Relaxed structures: P63/mmc BaAgP(0001) on F-43m BN(111)B

4 cells of BaAgP(0001) on 12 of BN(111)B, with [11-20] along [1-21]; the film is strained by −1.4% and −1.4% in the plane and +1.3% along its normal. The learned potential PET-MAD placed the film on the substrate, for up to three pairs of terminations. DFT then relaxed up to 6 Å on each side of the interface, with the rest of the substrate held and the rest of the film rigid, and the same atoms of each slab alone.

The strained slab of P63/mmc BaAgP(0001) alone (20 Ag, 20 Ba and 20 P atoms), relaxed in r2SCAN+rVV10:
60
Lattice="0 8.8441 0 -7.6592 -4.422 0 0 0 35.84" pbc="T T F"
Ba -5.225 -2.107 7.063
Ba -5.225 2.315 7.063
P -6.614 0.102 8.739
Ag -0.372 2.313 8.747
P -6.615 4.524 8.739
Ag -0.372 6.734 8.747
Ag -3.957 0.106 9.011
Ag -3.958 4.528 9.012
P -2.83 2.316 9.168
P -2.829 6.738 9.168
Ba -5.384 -2.101 11.2
Ba -1.458 0.105 11.159
Ba -5.385 2.321 11.2
Ba -1.459 4.528 11.159
Ag -6.616 0.111 13.431
P -4.063 0.111 13.431
Ag -2.786 2.322 13.431
P -0.233 2.322 13.431
Ag -6.616 4.533 13.431
P -4.063 4.533 13.431
Ag -2.786 6.744 13.431
P -0.233 6.744 13.431
Ba -5.339 -2.1 15.676
Ba -1.51 0.111 15.676
Ba -5.339 2.322 15.676
Ba -1.51 4.533 15.676
P -6.616 0.111 17.92
Ag -4.063 0.111 17.92
P -2.786 2.322 17.92
Ag -0.233 2.322 17.92
P -6.616 4.533 17.92
Ag -4.063 4.533 17.92
P -2.786 6.744 17.92
Ag -0.233 6.744 17.92
Ba -5.339 -2.1 20.165
Ba -1.51 0.111 20.165
Ba -5.339 2.322 20.165
Ba -1.51 4.533 20.165
Ag -6.616 0.111 22.409
P -4.063 0.111 22.409
Ag -2.786 2.322 22.409
P -0.233 2.322 22.409
Ag -6.616 4.533 22.409
P -4.063 4.533 22.409
Ag -2.786 6.744 22.409
P -0.233 6.744 22.409
Ba -1.556 0.108 24.642
Ba -1.556 4.53 24.642
Ba -5.292 -2.103 24.662
Ba -5.292 2.319 24.662
P -6.656 0.109 26.663
P -6.656 4.532 26.663
Ag -0.123 2.32 26.823
Ag -0.123 6.742 26.823
P -2.786 2.316 27.046
P -2.786 6.738 27.046
Ag -4.209 0.102 27.09
Ag -4.209 4.524 27.09
Ba -1.417 0.108 28.763
Ba -1.417 4.53 28.763
